Relaxed structures from a DFT study of these cases:
- an O vacancy near the interface of amorphous SiO2 on amorphous InGaZnO4
- an O vacancy with 2 N in place of 2 O beside it near the interface of amorphous SiO2 on amorphous InGaZnO4

They can include metastable forms and reference structures, such as a clean host or a free molecule. Learned potentials proposed many of the starting structures, and made any amorphous part.

A periodic cell (Ga20In20N2O147Si35Zn20, charge +3, net moment 1 μB), relaxed in HSE06:
244
Lattice="11 0 0 0 11 0 0 0 26.3236" pbc="T T T"
Si 9.295 10.127 0.136
O 7.629 10.085 0.227
O 4.578 10.347 0.276
O 6.662 1.912 0.375
Zn 0.493 5.774 0.509
O 9.841 0.597 0.601
Zn 8.683 2.183 0.598
O 4.567 3.728 0.601
O 1.632 7.431 0.579
Ga 6.181 0.191 0.734
O 1.935 2.394 0.691
O 1.842 10.334 0.747
In 5.406 5.803 0.978
O 9.605 6.025 1.057
O 6.785 7.411 1.092
O 10.012 9.065 1.134
In 0.75 0.883 1.601
Ga 0.976 8.739 1.898
Zn 2.912 3.615 1.957
In 8.719 7.592 1.959
O 9.03 3.29 2.13
O 1.066 4.754 2.164
O 6.092 10.946 2.517
O 4.375 5.604 2.737
Zn 4.567 9.637 2.688
Ga 10.637 3.737 2.846
O 2.67 8.67 2.845
O 10.932 7.591 3.123
O 0.405 2.107 3.236
O 6.038 3.024 3.217
O 0.605 10.347 3.157
O 3.588 0.106 3.523
Zn 7.875 2.673 3.522
O 3.358 2.965 3.695
Zn 3.668 7.194 3.67
O 8.196 8.631 3.685
Zn 0.829 5.991 3.759
Zn 7.477 10.425 3.798
Ga 5.486 4.641 3.877
In 5.059 1.412 4.045
O 6.989 5.746 4.022
Ga 2.21 10.113 4.114
O 8.599 0.987 4.208
O 5.114 8.427 4.218
O 10.321 4.681 4.467
In 10.654 0.752 4.691
Zn 6.813 7.559 4.784
O 2.367 6.359 4.881
In 9.984 8.279 4.866
Ga 2.577 2.324 5.192
O 6.285 0.088 5.273
O 1.696 0.732 5.468
In 8.366 5.103 5.469
O 7.336 3.282 5.616
O 4.789 4.793 5.613
O 2.397 9.207 5.702
Zn 5.103 9.571 5.843
O 10.187 10.049 5.82
O 4.246 2.039 6.047
O 8.624 7.1 5.979
Ga 3.039 5.109 6.076
Zn 10.884 3.827 6.229
In 7.949 1.317 6.284
O 10.162 2.026 6.294
O 1.863 3.706 6.266
O 0.206 7.188 6.279
Ga 1.938 7.662 6.547
Ga 5.626 3.585 6.82
O 6.161 8.075 6.82
O 9.505 4.885 7.344
In 2.014 10.624 7.296
O 3.095 6.42 7.397
O 4.212 10.281 7.462
O 6.211 1.9 7.557
Ga 9.995 6.745 7.608
Ga 4.543 1.101 7.725
O 6.641 4.98 7.698
Zn 9.898 10.028 7.725
Zn 5.282 6.54 7.765
O 7.909 10.68 7.799
Ga 7.437 8.819 7.897
O 4.164 3.953 8.214
Zn 10.55 1.833 8.271
O 1.768 8.672 8.295
O 8.633 2.231 8.39
O 9.167 8.266 8.395
O 0.331 0.058 8.477
O 2.812 1.379 8.461
Ga 8.046 4.016 8.54
Ga 2.563 3.186 8.749
O 0.726 3.36 8.929
O 0.336 6.28 9.002
Ga 7.084 1.175 9.122
O 4.462 7.53 9.347
In 2.306 6.97 9.473
In 4.707 9.61 9.509
O 5.203 0.66 9.594
O 6.739 8.873 9.63
O 6.802 3.145 9.844
Ga 10.87 4.722 9.824
O 9.008 4.779 9.979
Zn 1.055 9.617 9.987
Zn 5.077 3.963 10.064
O 3.251 3.169 10.609
O 2.953 10.11 10.615
O 7.805 0.508 10.717
In 8.37 9.461 10.73
O 10.341 10.044 10.838
In 3.191 1.111 10.891
O 6.206 5.643 11.036
O 3.346 5.836 10.974
Ga 4.88 6.866 11.046
Ga 8.007 5.568 11.339
O 1.462 7.998 11.285
O 9.883 2.276 11.367
In 7.854 2.461 11.484
O 0.517 4.915 11.608
Ga 10.595 0.635 11.718
O 9.017 7.035 11.744
O 1.312 1.21 11.964
Zn 2.604 4.419 12.046
O 4.633 8.369 12.092
O 5.996 2.526 12.438
In 0.089 6.897 12.38
Zn 10.46 3.638 12.621
O 8.263 4.276 12.688
O 7.512 9.341 12.661
In 2.652 8.707 12.919
O 3.697 1.265 12.998
Zn 8.41 7.85 13.441
Ga 5.676 9.214 13.391
O 9.93 10.949 13.401
O 5.954 0.075 13.502
Zn 7.926 0.063 13.538
Si 5.211 1.529 13.492
O 10.273 8.322 13.737
O 1.703 7.048 13.943
O 1.323 10.095 13.888
In 1.797 1.307 13.996
O 8.3 1.88 14.14
N 2.523 4.466 14.073
O 10.936 2.572 14.167
In 6.936 3.565 14.22
Si 10.759 9.779 14.207
O 10.809 5.462 14.347
O 6.386 7.721 14.291
O 4.053 9.294 14.488
O 5.417 2.36 14.843
O 8.271 6.246 14.792
Si 1.558 5.705 14.872
Si 9.599 2.335 15.023
N 3.276 5.133 15.029
O 5.98 5.227 15.333
Si 9.538 5.372 15.358
Si 6.797 6.677 15.4
O 8.98 3.838 15.456
O 10.339 9.914 15.761
O 2.218 1.836 15.862
Si 4.118 9.689 16.08
Si 4.527 4.917 16.203
O 5.438 10.601 16.249
O 9.857 1.427 16.304
O 1.206 5.53 16.463
O 2.791 10.423 16.587
O 7.949 10.695 16.57
O 9.719 5.984 16.806
Si 9.542 10.894 16.764
O 4.619 3.539 16.933
O 6.749 7.236 16.889
O 4.353 8.421 17.026
Si 2.51 0.934 17.148
Si 6.551 0.073 17.314
O 4.562 5.996 17.41
O 6.393 1.658 17.584
Si 0.089 5.712 17.629
Si 5.343 7.388 17.741
O 3.797 1.387 18.033
Si 5.022 2.423 18.011
O 1.278 0.921 18.17
O 10.007 10.642 18.268
O 0.412 7.039 18.441
O 10.824 4.416 18.533
O 6.46 10.31 18.724
Si 10.996 0.649 19.083
O 5.771 7.859 19.227
O 10.124 1.99 19.285
O 5.299 3.137 19.422
O 2.53 7.899 19.726
Si 10.419 3.478 19.799
Si 1.032 7.319 19.889
Si 5.841 9.389 19.887
O 4.301 9.743 20.216
O 3.099 4.175 20.416
O 0.439 0.023 20.483
O 9.134 4.027 20.628
O 0.129 8.411 20.647
Si 4.657 3.876 20.693
O 1.087 5.942 20.702
O 0.696 3.382 20.775
O 5.336 5.328 20.945
Si 3.307 8.686 20.913
Si 1.726 4.542 21.163
O 6.614 9.612 21.28
Si 0.662 9.738 21.416
O 4.069 7.578 21.815
O 2.224 9.51 21.778
O 4.846 2.963 22.009
Si 8.766 3.955 22.206
Si 5.053 6.349 22.168
O 7.429 3.098 22.485
O 6.474 6.976 22.562
O 1.936 4.671 22.746
O 6.046 0.816 22.776
O 8.582 5.447 22.828
O 10.855 9.921 22.777
Si 6.723 10.345 22.752
O 8.931 8.089 22.877
Si 6.034 2.413 22.959
O 10.053 3.37 22.986
O 8.313 10.628 22.953
Si 7.936 6.872 23.207
O 4.393 5.484 23.397
Si 9.427 9.557 23.384
Si 2.936 4.993 23.949
O 6.134 9.452 23.953
O 5.695 2.832 24.498
Si 10.485 3.415 24.541
O 0.647 2.309 24.763
O 2.926 3.615 24.823
O 2.399 6.267 24.809
O 7.728 6.871 24.827
O 9.642 9.63 24.979
O 2.87 0.848 25.142
O 2.85 9.033 25.118
O 10.831 4.893 25.153
O 9.074 3.146 25.334
Si 2.145 2.306 25.394
In 6.326 8.363 25.622
Si 2.815 7.526 25.749
In 8.685 5.231 25.765
Si 3.043 10.431 25.951
Si 5.847 3.213 26.064
O 4.387 7.27 26.181
O 6.783 4.551 26.27

A periodic cell (Ga20In20N2O147Si35Zn20, charge +2), relaxed in HSE06:
244
Lattice="11 0 0 0 11 0 0 0 26.3236" pbc="T T T"
Si 9.304 10.111 0.131
O 7.639 10.078 0.219
O 4.628 10.322 0.172
O 6.676 1.898 0.387
Zn 0.488 5.768 0.514
O 9.861 0.582 0.581
Zn 8.7 2.166 0.599
O 4.573 3.711 0.577
O 1.636 7.423 0.566
Ga 6.188 0.174 0.729
O 1.953 2.38 0.676
O 1.892 10.325 0.734
In 5.407 5.791 0.964
O 9.596 6.026 1.033
O 6.767 7.413 1.082
O 10.018 9.052 1.131
In 0.777 0.858 1.586
In 8.705 7.587 1.94
Ga 0.999 8.715 1.911
Zn 2.911 3.614 1.95
O 9.026 3.291 2.12
O 1.064 4.742 2.155
O 6.083 10.909 2.504
O 4.365 5.587 2.715
Ga 10.639 3.72 2.837
Zn 4.594 9.6 2.756
O 2.693 8.651 2.852
O 10.948 7.565 3.108
O 0.619 10.324 3.132
O 0.395 2.083 3.206
O 6.025 3.011 3.194
O 3.593 0.092 3.506
Zn 7.865 2.676 3.515
O 3.341 2.942 3.676
Zn 3.674 7.168 3.691
O 8.198 8.635 3.655
Zn 0.83 5.967 3.782
Zn 7.482 10.427 3.795
Ga 5.485 4.631 3.862
In 5.046 1.41 4.047
O 6.987 5.737 3.988
Ga 2.212 10.117 4.119
O 8.596 0.991 4.193
O 5.125 8.392 4.265
O 10.33 4.654 4.46
In 10.647 0.755 4.684
Zn 6.842 7.547 4.803
In 9.987 8.274 4.836
O 2.37 6.343 4.888
Ga 2.568 2.328 5.192
O 6.284 0.086 5.259
O 1.687 0.728 5.445
In 8.375 5.089 5.435
O 7.333 3.284 5.584
O 4.778 4.786 5.589
O 2.389 9.21 5.702
O 10.183 10.043 5.784
O 8.614 7.088 5.912
Zn 5.126 9.568 5.881
O 4.24 2.037 6.022
Ga 3.042 5.108 6.109
O 1.847 3.714 6.244
O 0.2 7.178 6.247
In 7.941 1.327 6.282
O 10.146 2.013 6.298
Zn 10.872 3.816 6.26
Ga 1.924 7.672 6.553
Ga 5.606 3.603 6.816
O 6.188 8.095 6.858
O 9.483 4.896 7.324
In 2.005 10.632 7.305
O 3.105 6.448 7.398
O 6.197 1.927 7.535
O 4.209 10.291 7.465
Ga 9.997 6.745 7.59
Ga 4.522 1.117 7.725
O 6.612 4.997 7.692
Zn 9.888 10.023 7.689
Zn 5.271 6.584 7.783
O 7.911 10.702 7.788
Ga 7.433 8.855 7.961
O 4.123 3.965 8.178
Zn 10.516 1.822 8.301
O 1.723 8.684 8.28
O 2.773 1.396 8.38
O 8.608 2.266 8.39
O 9.172 8.265 8.351
O 0.299 0.051 8.468
Ga 8.014 4.046 8.55
Ga 2.536 3.176 8.753
O 0.692 3.363 8.914
O 0.339 6.27 8.949
Ga 7.049 1.229 9.123
O 4.453 7.608 9.339
In 2.282 7.012 9.475
O 5.191 0.71 9.569
In 4.699 9.677 9.552
O 6.764 8.931 9.695
Ga 10.849 4.739 9.813
O 6.772 3.176 9.86
O 8.985 4.813 9.969
Zn 1.01 9.665 10.019
Zn 5.037 4.002 10.053
O 3.225 3.183 10.587
O 2.898 10.208 10.567
O 7.753 0.558 10.702
In 8.381 9.571 10.819
O 3.373 5.845 10.899
O 10.361 10.165 10.947
In 3.1 1.163 11.035
O 6.196 5.693 10.994
Ga 4.879 6.919 11.027
Ga 7.988 5.604 11.338
O 1.443 8.003 11.262
O 9.861 2.297 11.47
In 7.838 2.474 11.511
O 0.471 4.959 11.575
O 8.995 7.072 11.74
Ga 10.657 0.712 11.941
Zn 2.553 4.528 12.02
O 4.602 8.438 12.052
O 1.323 1.417 12.161
In 0.06 6.923 12.408
O 6.006 2.541 12.491
Zn 10.378 3.75 12.674
O 8.223 4.316 12.697
O 7.513 9.374 12.733
In 2.63 8.663 12.965
O 3.708 1.307 13.075
Ga 5.661 9.209 13.396
O 5.948 0.073 13.54
Si 5.23 1.532 13.539
Zn 8.384 7.837 13.456
O 9.909 10.948 13.525
Zn 7.92 0.044 13.738
O 10.226 8.303 13.804
O 1.311 9.974 13.816
O 1.703 6.928 13.868
N 2.423 4.23 13.98
In 1.968 2.076 14.117
O 8.261 1.899 14.22
O 10.856 2.65 14.216
O 6.321 7.627 14.19
Si 10.794 9.752 14.248
In 6.917 3.588 14.261
O 10.745 5.426 14.283
O 4.068 9.238 14.513
Si 1.656 5.577 14.808
O 8.239 6.263 14.82
O 5.411 2.351 14.898
N 3.343 5.089 14.91
Si 9.558 2.369 15.095
Si 9.523 5.391 15.347
O 5.983 5.184 15.383
Si 6.734 6.655 15.369
O 8.93 3.869 15.53
O 10.425 9.907 15.825
O 2.111 1.978 16.098
Si 4.099 9.703 16.081
Si 4.451 4.871 16.169
O 5.463 10.559 16.243
O 9.852 1.439 16.355
O 1.221 5.428 16.386
O 2.798 10.511 16.521
O 7.978 10.676 16.511
O 9.771 6.03 16.778
O 6.65 7.303 16.822
Si 9.574 10.887 16.77
O 4.642 3.545 16.997
O 4.255 8.478 17.101
Si 2.506 0.949 17.232
Si 6.583 0.039 17.289
O 4.48 6.013 17.342
O 6.418 1.618 17.582
Si 0.143 5.691 17.564
Si 5.261 7.391 17.707
Si 5.055 2.397 18.026
O 3.835 1.354 18.089
O 1.332 0.788 18.318
O 9.97 10.645 18.299
O 0.543 7.007 18.364
O 10.825 4.43 18.512
O 6.527 10.257 18.693
Si 10.97 0.623 19.132
O 5.747 7.824 19.2
O 10.14 2 19.271
O 5.368 3.086 19.45
O 2.606 7.907 19.688
Si 10.428 3.49 19.775
Si 1.117 7.303 19.824
Si 5.884 9.351 19.853
O 4.363 9.754 20.222
O 3.122 4.086 20.401
O 0.306 0.013 20.573
O 9.149 4.036 20.624
O 0.188 8.381 20.578
Si 4.684 3.829 20.692
O 1.179 5.935 20.651
O 0.698 3.39 20.758
O 5.316 5.304 20.936
Si 3.351 8.698 20.889
Si 1.761 4.519 21.133
O 6.676 9.569 21.241
Si 0.669 9.693 21.405
O 2.249 9.532 21.72
O 4.08 7.58 21.813
O 4.871 2.938 22.025
Si 8.786 3.934 22.201
Si 5.051 6.335 22.152
O 7.458 3.064 22.47
O 6.485 6.941 22.526
O 6.101 0.779 22.749
O 1.957 4.663 22.717
Si 6.781 10.307 22.709
O 10.916 9.773 22.809
O 8.58 5.409 22.863
O 8.94 8.037 22.878
O 8.376 10.586 22.907
Si 6.068 2.375 22.953
O 10.075 3.351 22.978
Si 7.925 6.84 23.212
O 4.4 5.481 23.393
Si 9.456 9.496 23.382
Si 2.942 4.984 23.933
O 6.196 9.41 23.906
O 5.731 2.788 24.495
Si 10.495 3.398 24.536
O 0.658 2.293 24.755
O 2.934 3.604 24.802
O 2.392 6.254 24.791
O 7.698 6.851 24.827
O 9.64 9.598 24.977
O 2.882 0.838 25.115
O 10.838 4.875 25.15
O 2.85 9.016 25.088
O 9.082 3.124 25.325
Si 2.159 2.294 25.381
In 6.303 8.374 25.617
In 8.687 5.214 25.745
Si 2.812 7.513 25.73
Si 3.069 10.416 25.916
Si 5.862 3.192 26.06
O 4.383 7.253 26.158
O 6.79 4.534 26.263

A periodic cell (Ga20In20N2O147Si35Zn20, charge +2, net moment 2 μB), relaxed in HSE06:
244
Lattice="11 0 0 0 11 0 0 0 26.3236" pbc="T T T"
Si 9.29 10.103 0.094
O 4.716 10.307 0.118
O 7.598 9.982 0.181
O 6.715 1.921 0.397
O 9.732 0.562 0.459
O 1.568 7.5 0.51
Zn 8.816 2.159 0.635
O 4.655 3.761 0.622
Zn 0.451 5.826 0.585
Ga 6.266 0.187 0.713
O 2.167 2.499 0.766
O 2.062 10.43 0.819
In 5.406 5.806 0.884
O 9.541 6.035 1.034
O 6.679 7.445 1.106
O 10.002 9.051 1.133
In 8.644 7.611 1.889
Ga 0.938 8.783 1.861
Zn 3.034 3.894 1.977
In 1.9 1.023 2.206
O 9.082 3.235 2.206
O 1.097 4.765 2.186
O 6.071 10.863 2.485
Zn 4.616 9.459 2.615
O 4.357 5.458 2.669
Ga 10.723 3.651 2.848
O 2.72 8.508 2.798
O 10.998 7.55 3.082
O 6.046 2.904 3.207
O 0.745 10.297 3.152
O 3.517 10.983 3.32
O 0.511 2.078 3.373
O 3.206 2.561 3.433
Zn 7.898 2.547 3.522
Zn 3.707 7.051 3.685
O 8.204 8.608 3.656
Ga 5.602 4.578 3.781
Zn 0.852 5.965 3.846
Zn 7.438 10.366 3.823
O 7.062 5.694 3.907
In 5.04 1.275 3.987
Ga 2.275 9.86 4.112
O 5.158 8.309 4.164
O 8.597 0.876 4.268
O 10.361 4.623 4.44
In 10.676 0.65 4.655
Zn 6.864 7.486 4.767
In 10.008 8.227 4.777
O 2.458 6.229 4.923
Ga 2.556 2.254 5.131
O 6.2 10.991 5.255
O 1.772 0.609 5.427
In 8.441 5.021 5.356
O 4.835 4.68 5.455
O 7.364 3.228 5.598
O 2.703 9.09 5.685
Zn 5.071 9.433 5.848
O 10.512 9.905 5.771
O 4.249 1.929 5.93
O 8.661 7.019 5.863
O 1.828 3.655 6.072
O 0.273 7.099 6.124
Zn 10.887 3.704 6.178
Ga 3.152 4.971 6.221
O 10.171 1.904 6.307
In 7.964 1.281 6.351
Ga 2.004 7.57 6.438
Ga 5.669 3.573 6.74
O 6.228 8.015 6.78
In 2.064 10.567 7.232
O 9.541 4.816 7.252
O 3.216 6.471 7.368
Ga 10.062 6.674 7.473
O 4.28 10.243 7.504
Ga 4.577 1.065 7.646
O 6.19 1.94 7.622
Zn 10.001 9.943 7.638
O 8.093 10.552 7.568
O 6.609 4.94 7.695
O 3.941 3.99 7.772
Zn 5.342 6.533 7.78
Ga 7.55 8.777 7.809
O 1.753 8.665 8.161
Zn 10.506 1.78 8.301
O 9.26 8.165 8.257
O 0.389 0.039 8.44
O 2.859 1.335 8.426
O 8.575 2.236 8.391
Ga 8.032 4.046 8.548
Ga 2.591 3.153 8.648
O 0.465 6.229 8.79
O 0.751 3.306 8.855
In 2.388 7.009 9.349
O 4.567 7.556 9.339
Ga 7.008 1.442 9.377
O 6.838 8.925 9.539
In 4.836 9.624 9.518
O 5.193 0.708 9.638
Ga 10.858 4.731 9.613
O 9.026 5.01 9.788
Zn 0.976 9.618 9.838
O 6.902 3.227 10.036
O 3.345 3.171 10.459
O 3.05 10.022 10.652
O 10.264 10.067 10.698
In 3.201 1.075 10.756
Zn 5.233 3.808 10.794
In 8.302 9.544 10.8
O 7.725 0.609 10.885
O 3.379 5.886 10.877
Ga 4.943 6.854 11.029
O 1.435 8.072 11.028
O 9.829 2.297 11.181
O 6.244 5.617 11.157
Ga 8.092 5.609 11.303
O 0.514 4.991 11.382
Ga 10.527 0.674 11.554
Zn 2.425 4.441 11.65
O 1.295 1.132 11.743
O 8.971 7.184 11.679
In 7.84 2.565 11.935
In 0.054 7.008 12.082
O 4.79 8.349 12.093
O 5.737 2.589 12.399
Zn 10.472 3.676 12.413
O 8.634 4.42 12.56
In 2.75 8.901 12.6
O 7.562 9.352 12.736
O 3.628 1.092 12.852
O 9.972 10.905 13.252
Si 5.105 1.475 13.431
O 1.929 7.052 13.433
O 5.969 0.103 13.496
Zn 8.473 7.83 13.543
Ga 5.767 9.171 13.482
Zn 7.948 0.088 13.569
N 2.652 4.419 13.626
O 10.386 8.251 13.658
In 1.715 1.212 13.814
O 1.342 10.055 13.829
O 10.98 2.537 13.923
O 8.342 1.921 13.978
Si 10.76 9.75 14.099
O 0.102 5.474 14.203
Si 1.76 5.767 14.354
O 4.069 9.31 14.412
O 6.674 7.877 14.551
O 6.061 5.293 14.7
Si 9.639 2.384 14.845
In 4.492 4.087 14.803
O 4.949 2.164 14.86
O 8.529 6.296 15.085
Si 9.847 5.344 15.314
Si 6.856 6.487 15.363
O 9.337 3.85 15.467
O 10.17 9.867 15.614
O 2.124 1.76 15.71
N 2.819 5.72 15.7
Si 4.104 9.645 16.013
O 9.932 1.398 16.085
O 5.375 10.599 16.268
O 7.863 10.912 16.52
O 10.675 5.848 16.569
O 2.773 10.363 16.572
Si 9.481 10.941 16.618
O 4.381 8.291 16.833
O 6.509 6.699 16.934
Si 2.412 0.896 17.025
O 4.157 3.853 17.014
Si 6.45 0.272 17.247
Si 3.198 5.186 17.319
O 6.17 1.877 17.368
Si 5.266 7.335 17.778
O 3.648 1.48 17.914
Si 4.811 2.569 17.918
O 1.779 4.909 18.01
Si 0.255 5.524 18.016
O 1.185 0.915 18.06
O 4.179 6.161 18.126
O 9.942 10.645 18.124
O 0.286 6.996 18.642
O 10.297 4.464 18.715
O 6.384 10.639 18.732
Si 10.924 0.605 18.996
O 5.863 8.085 19.081
O 10.039 1.918 19.317
O 5.17 3.205 19.342
O 2.454 7.986 19.772
Si 5.829 9.566 19.804
Si 10.21 3.393 19.917
Si 1.003 7.327 20.032
O 4.269 9.82 20.165
O 0.401 10.934 20.366
O 3.027 4.019 20.517
Si 4.615 3.876 20.699
O 0.574 3.396 20.77
O 8.955 3.851 20.822
O 1.164 5.935 20.805
O 0.104 8.368 20.844
O 5.21 5.37 20.873
Si 3.293 8.781 20.913
Si 1.662 4.471 21.229
O 6.613 9.698 21.2
Si 0.639 9.774 21.449
O 4.092 7.671 21.783
O 2.219 9.611 21.795
O 4.956 2.976 21.98
Si 5.015 6.388 22.116
Si 8.753 3.887 22.419
O 6.492 6.902 22.463
Si 6.681 10.317 22.722
O 5.984 0.776 22.8
O 7.466 3.009 22.776
O 1.871 4.566 22.812
O 8.921 8.06 22.826
O 10.797 10.027 22.776
Si 6.012 2.361 23.035
O 8.565 5.402 23.019
O 8.259 10.593 22.997
O 10.124 3.374 23.087
Si 7.898 6.88 23.224
O 4.333 5.52 23.327
Si 9.397 9.527 23.383
O 6.061 9.34 23.825
Si 2.9 5.033 23.949
O 5.581 2.746 24.55
Si 10.572 3.453 24.643
O 2.36 6.362 24.71
O 7.647 6.949 24.831
O 0.737 2.367 24.88
O 2.974 3.714 24.893
O 9.62 9.475 24.968
O 2.83 9.097 25.079
O 2.972 0.922 25.155
O 10.9 4.956 25.191
O 9.148 3.211 25.409
Si 2.244 2.368 25.476
In 6.223 8.445 25.621
In 8.699 5.283 25.68
Si 2.761 7.584 25.699
Si 3.129 10.475 25.915
Si 5.897 3.2 26.07
O 6.807 4.565 26.157
O 4.318 7.285 26.161

A periodic cell (Ga20In20N2O147Si35Zn20, charge +1, net moment 1 μB), relaxed in HSE06:
244
Lattice="11 0 0 0 11 0 0 0 26.3236" pbc="T T T"
Si 9.287 10.085 0.088
O 4.743 10.305 0.064
O 7.597 9.971 0.183
O 9.733 0.551 0.411
O 6.724 1.912 0.396
O 1.568 7.499 0.507
Zn 8.828 2.149 0.639
O 4.662 3.75 0.61
Zn 0.447 5.824 0.597
Ga 6.27 0.18 0.714
O 2.183 2.498 0.762
O 2.098 10.438 0.816
In 5.406 5.795 0.877
O 9.534 6.04 1.017
O 6.674 7.435 1.097
O 10 9.049 1.14
In 8.636 7.607 1.889
Ga 0.944 8.766 1.881
Zn 3.03 3.894 1.986
In 1.914 1.019 2.208
O 9.075 3.231 2.204
O 1.09 4.76 2.189
O 6.065 10.849 2.481
O 4.352 5.45 2.66
Zn 4.624 9.447 2.659
O 2.72 8.503 2.81
Ga 10.717 3.644 2.853
O 10.994 7.532 3.078
O 0.752 10.289 3.142
O 6.037 2.899 3.196
O 0.495 2.059 3.347
O 3.522 10.975 3.33
O 3.194 2.549 3.429
Zn 7.891 2.551 3.531
O 8.201 8.612 3.646
Zn 3.705 7.042 3.696
Ga 5.602 4.574 3.779
Zn 7.437 10.367 3.834
O 7.061 5.691 3.896
Zn 0.841 5.952 3.876
In 5.04 1.274 3.997
Ga 2.27 9.867 4.13
O 5.16 8.29 4.184
O 8.594 0.879 4.27
O 10.355 4.61 4.444
In 10.674 0.655 4.662
Zn 6.872 7.483 4.785
In 10.003 8.223 4.772
O 2.455 6.232 4.926
Ga 2.558 2.253 5.14
O 6.191 10.982 5.25
O 1.772 0.605 5.421
O 4.827 4.678 5.445
In 8.436 5.02 5.358
O 7.357 3.227 5.583
O 2.711 9.091 5.694
O 8.65 7.02 5.839
O 10.533 9.897 5.752
O 4.248 1.929 5.927
Zn 5.068 9.432 5.874
O 1.817 3.669 6.035
O 0.269 7.093 6.113
Zn 10.884 3.703 6.214
Ga 3.146 4.976 6.225
O 10.169 1.901 6.317
In 7.973 1.298 6.367
Ga 1.996 7.58 6.46
Ga 5.657 3.584 6.745
O 6.237 8.027 6.796
O 9.529 4.827 7.243
In 2.071 10.574 7.251
O 3.22 6.478 7.371
Ga 10.073 6.671 7.482
O 4.28 10.255 7.52
O 8.119 10.549 7.532
O 6.183 1.95 7.617
Zn 10.018 9.932 7.622
Ga 4.564 1.078 7.667
O 6.603 4.955 7.682
O 3.927 3.987 7.755
Zn 5.332 6.555 7.79
Ga 7.55 8.797 7.835
O 9.264 8.165 8.244
O 1.732 8.663 8.155
Zn 10.492 1.775 8.339
O 0.382 0.038 8.431
O 2.839 1.353 8.404
O 8.565 2.258 8.393
Ga 8.021 4.069 8.567
Ga 2.589 3.165 8.675
O 0.739 3.321 8.834
O 0.479 6.217 8.763
O 4.569 7.599 9.332
Ga 6.979 1.487 9.389
In 2.379 7.025 9.367
O 5.169 0.743 9.638
Ga 10.867 4.744 9.633
O 6.86 8.985 9.563
In 4.831 9.658 9.562
O 9.029 5.041 9.784
Zn 0.988 9.653 9.88
O 6.891 3.268 10.033
O 3.36 3.189 10.449
O 2.994 10.069 10.623
In 3.183 1.107 10.805
Zn 5.231 3.853 10.81
O 3.41 5.876 10.833
In 8.338 9.629 10.823
O 10.306 10.164 10.75
O 7.682 0.647 10.877
Ga 4.938 6.89 11.023
O 1.433 8.071 11.04
O 6.252 5.667 11.147
O 9.812 2.31 11.215
Ga 8.101 5.649 11.311
O 0.52 5.005 11.377
Ga 10.595 0.74 11.688
Zn 2.466 4.471 11.705
O 9.003 7.202 11.698
O 1.317 1.35 11.811
In 7.835 2.57 11.959
O 4.765 8.411 12.054
In 0.08 7.004 12.159
O 5.743 2.612 12.401
Zn 10.446 3.73 12.426
O 8.599 4.441 12.563
In 2.711 8.901 12.651
O 7.56 9.378 12.733
O 3.656 1.097 12.867
O 9.952 10.925 13.303
Si 5.122 1.498 13.447
O 1.954 6.889 13.386
O 5.977 0.12 13.525
Ga 5.758 9.192 13.467
N 2.497 4.093 13.638
Zn 8.491 7.872 13.55
Zn 7.954 0.077 13.656
O 10.393 8.285 13.698
In 1.869 1.859 13.818
O 1.369 10.061 13.758
O 10.851 2.572 13.947
O 8.258 1.937 14.026
Si 10.826 9.791 14.11
O 0.059 5.428 14.18
Si 1.78 5.548 14.263
O 4.072 9.278 14.41
O 6.66 7.888 14.524
In 4.424 4.143 14.691
O 6.047 5.299 14.654
O 4.928 2.212 14.858
Si 9.547 2.414 14.894
O 8.516 6.321 15.069
Si 9.821 5.349 15.302
Si 6.837 6.489 15.324
O 9.249 3.882 15.514
N 2.835 5.606 15.636
O 10.267 9.921 15.647
O 2.045 1.796 15.817
Si 4.086 9.635 16.002
O 9.855 1.446 16.146
O 5.371 10.575 16.252
O 7.87 10.85 16.476
O 10.661 5.848 16.554
O 2.765 10.36 16.562
Si 9.492 10.949 16.624
O 4.351 8.288 16.839
O 6.484 6.696 16.898
O 4.167 3.809 17.014
Si 2.4 0.876 17.057
Si 6.463 0.232 17.217
Si 3.193 5.128 17.269
O 6.186 1.833 17.357
Si 5.237 7.308 17.752
O 3.667 1.433 17.93
Si 4.821 2.535 17.893
O 1.773 4.875 17.982
Si 0.261 5.51 17.985
O 1.206 0.845 18.138
O 4.152 6.131 18.083
O 9.906 10.655 18.148
O 0.31 6.979 18.626
O 10.292 4.474 18.712
O 6.42 10.586 18.7
Si 10.904 0.589 19.026
O 5.838 8.043 19.071
O 10.043 1.923 19.329
O 5.197 3.16 19.329
O 2.475 8.013 19.731
Si 5.847 9.531 19.777
Si 10.209 3.403 19.91
Si 1.044 7.316 20
O 4.3 9.827 20.163
O 0.326 10.918 20.418
O 3.038 3.935 20.521
Si 4.632 3.831 20.675
O 0.567 3.413 20.77
O 8.959 3.858 20.828
O 5.186 5.343 20.847
O 1.26 5.934 20.776
O 0.135 8.331 20.838
Si 3.31 8.787 20.887
Si 1.69 4.455 21.214
O 6.64 9.666 21.173
Si 0.643 9.74 21.456
O 4.095 7.662 21.756
O 2.233 9.614 21.77
O 4.996 2.957 21.972
Si 5.008 6.37 22.084
Si 8.765 3.867 22.424
O 6.495 6.865 22.424
Si 6.708 10.284 22.694
O 6.009 0.744 22.791
O 7.498 2.962 22.783
O 1.877 4.561 22.801
O 8.921 8.017 22.818
O 10.83 9.945 22.812
Si 6.036 2.33 23.029
O 8.553 5.372 23.047
O 8.289 10.556 22.969
O 10.141 3.368 23.09
Si 7.88 6.854 23.218
O 4.334 5.518 23.311
Si 9.406 9.477 23.383
O 6.093 9.301 23.794
Si 2.902 5.035 23.938
O 5.597 2.72 24.542
Si 10.585 3.452 24.648
O 2.362 6.365 24.698
O 7.618 6.934 24.821
O 0.75 2.366 24.882
O 2.983 3.719 24.885
O 9.597 9.422 24.972
O 2.984 0.926 25.14
O 2.833 9.096 25.072
O 10.911 4.955 25.192
O 9.162 3.207 25.413
Si 2.258 2.37 25.474
In 6.213 8.446 25.616
In 8.698 5.279 25.666
Si 2.759 7.584 25.694
Si 3.146 10.478 25.901
Si 5.905 3.187 26.062
O 6.811 4.554 26.144
O 4.315 7.279 26.155
